Relaxed point defects in Ag3AsS4 (Pmn21)

Each is one defect in a periodic cell, named by the atoms that it adds and removes. Nearby atoms may have rearranged, and its site needn't be the most stable one. Unless it was free, the lattice is the bulk crystal's, which may come from another functional.

One interstitial Zn atom (Ag18As6S24Zn, charge +2), loosely relaxed in HSE06:
49
Lattice="0 6.9903 -6.613 7.8169 0 -6.613 -7.8169 -6.9903 -6.613" pbc="T T T"
As -0.082 -1.477 -16.629
S 0.359 0.614 -16.184
S -1.937 -2.31 -15.94
Ag 5.682 4.797 -13.592
Ag 2.008 -1.801 -13.546
Ag -2.281 -2.219 -13.369
As -3.807 1.365 -13.443
As 3.937 1.368 -13.415
Ag 0.144 1.008 -13.195
S -2.023 2.38 -12.789
S 2.146 2.446 -12.79
S -2.194 -4.652 -12.65
S 3.952 -0.624 -12.544
S -4.064 -0.56 -12.378
S -0.128 -1.336 -12.295
Zn -6.242 0.393 -11.658
Ag 2.665 -4.165 -10.273
Ag 1.735 2.056 -10.34
Ag -1.886 2.247 -10.283
Ag 5.917 2.186 -10.195
Ag -1.628 -4.925 -10.132
As -0.074 -1.246 -10.11
Ag 3.846 -0.864 -9.958
Ag 3.675 5.926 -9.962
Ag -4.028 -1.327 -9.545
S 1.651 4.525 -9.467
S -1.772 -2.444 -9.441
S -6.175 -2.597 -9.278
S 1.738 -2.152 -9.283
S -0.12 0.75 -9.281
S -3.785 -5.706 -8.983
S -3.854 1.177 -8.983
S 3.83 1.461 -8.933
Ag 2.416 4.736 -7.108
Ag -2.13 -2.133 -6.972
Ag 7.075 0.488 -6.886
Ag 2.069 -2.043 -6.768
As 3.834 1.325 -6.765
Ag -0.026 1.03 -6.702
S -5.621 -4.585 -6.104
S -2.105 2.414 -6.095
S 2.069 2.38 -6.059
S 3.974 -0.677 -5.925
S -0.075 -1.3 -5.676
S 0.145 5.479 -5.619
Ag 1.924 1.965 -3.608
As -0.088 -1.306 -3.514
S -1.905 -2.313 -2.851
S -0.053 0.694 -2.657

One interstitial Zn atom (Ag18As6S24Zn, charge +1, atomic moments summing to 0.7 μB), relaxed in HSE06:
49
Lattice="0 6.9903 -6.613 7.8169 0 -6.613 -7.8169 -6.9903 -6.613" pbc="T T T"
Ag 2.592 2.744 -16.808
As -0.221 -1.539 -16.688
S 0.365 0.59 -16.176
S -2.054 -2.318 -15.647
Ag 5.812 4.833 -13.56
Ag 2.007 -1.886 -13.538
Ag 0.163 0.981 -13.482
As -3.785 1.37 -13.408
As 3.956 1.357 -13.399
Ag -2.322 -2.273 -13.131
S -1.97 2.353 -12.788
S 2.147 2.41 -12.786
S -2.19 -4.73 -12.574
S 3.939 -0.639 -12.541
S -0.118 -1.288 -12.288
S -4.072 -0.53 -12.326
Zn -6.313 0.385 -11.685
Ag 1.769 2.074 -10.328
Ag -1.865 2.27 -10.274
Ag -5.839 -4.963 -10.179
As -0.069 -1.226 -10.111
Ag 5.848 2.378 -10.131
Ag -1.581 -4.929 -10.04
Ag 3.852 -0.872 -9.972
Ag 3.748 5.911 -9.957
S -1.783 -2.423 -9.47
Ag -4.092 -1.353 -9.535
S 1.649 4.563 -9.542
S -6.23 -2.593 -9.267
S 1.739 -2.152 -9.293
S -0.099 0.768 -9.273
S -3.81 1.16 -8.965
S -3.776 -5.7 -8.945
S 3.826 1.41 -8.901
Ag 2.427 4.719 -7.155
Ag -2.182 -2.176 -6.994
Ag 7.128 0.591 -7.034
Ag 2.03 -2.082 -6.772
Ag -0.009 1.049 -6.691
As 3.839 1.274 -6.734
S -5.589 -4.563 -6.064
S -2.104 2.429 -6.069
S 2.099 2.368 -6.042
S 3.957 -0.743 -5.927
S 0.285 5.575 -5.932
S -0.12 -1.31 -5.729
As -0.107 -1.284 -3.565
S -1.904 -2.3 -2.857
S -0.083 0.757 -2.822

One interstitial Zn atom (Ag18As6S24Zn), relaxed in HSE06:
49
Lattice="0 6.9903 -6.613 7.8169 0 -6.613 -7.8169 -6.9903 -6.613" pbc="T T T"
Ag 1.612 1.489 -17.127
As -0.079 -1.342 -16.732
S -0.306 0.643 -15.901
As 3.88 1.214 -13.689
Ag -2.236 -2.231 -13.631
Ag 1.965 -1.787 -13.582
As -3.85 1.286 -13.464
Ag 5.607 4.847 -13.54
Ag 0.19 0.876 -13.33
Ag 0.001 -6.002 -13.236
S -2 2.255 -12.892
S 2.161 2.371 -12.867
S -2.086 -4.595 -12.632
S -3.936 -0.7 -12.609
S -0.182 -1.404 -12.221
S 3.835 -1.423 -11.973
Zn 3.073 -3.071 -10.674
Ag 6.128 2.014 -10.511
Ag -1.634 2.141 -10.405
Ag 1.809 2.065 -10.422
Ag -5.959 -4.661 -10.1
Ag -2.067 -4.461 -10.117
As -0.204 -1.285 -10.056
Ag -4.016 -0.515 -10.044
Ag 4.027 5.848 -9.954
Ag 4.601 -0.511 -9.795
S 6.067 4.428 -9.46
S 1.916 4.575 -9.453
S -5.994 -2.163 -9.393
S -1.535 4.587 -9.357
S -2.099 -2.041 -9.282
S -3.958 1.989 -9.297
S 1.224 -2.744 -9.237
S 0.061 0.699 -9.231
S -3.935 -5.76 -9.014
S 3.925 1.63 -8.892
Ag 2.27 -2.142 -7.014
Ag 2.042 4.825 -6.962
Ag -2.024 -2.114 -6.74
As 3.917 1.409 -6.729
Ag -0.032 1.106 -6.566
S -2.201 2.395 -6.3
S -5.641 -4.59 -6.183
S 2.129 2.441 -6.01
S 3.908 -0.617 -5.945
S 0.132 -1.278 -5.662
S -0.042 5.609 -5.679
As 0.167 -1.289 -3.494
S 0.047 0.717 -2.628
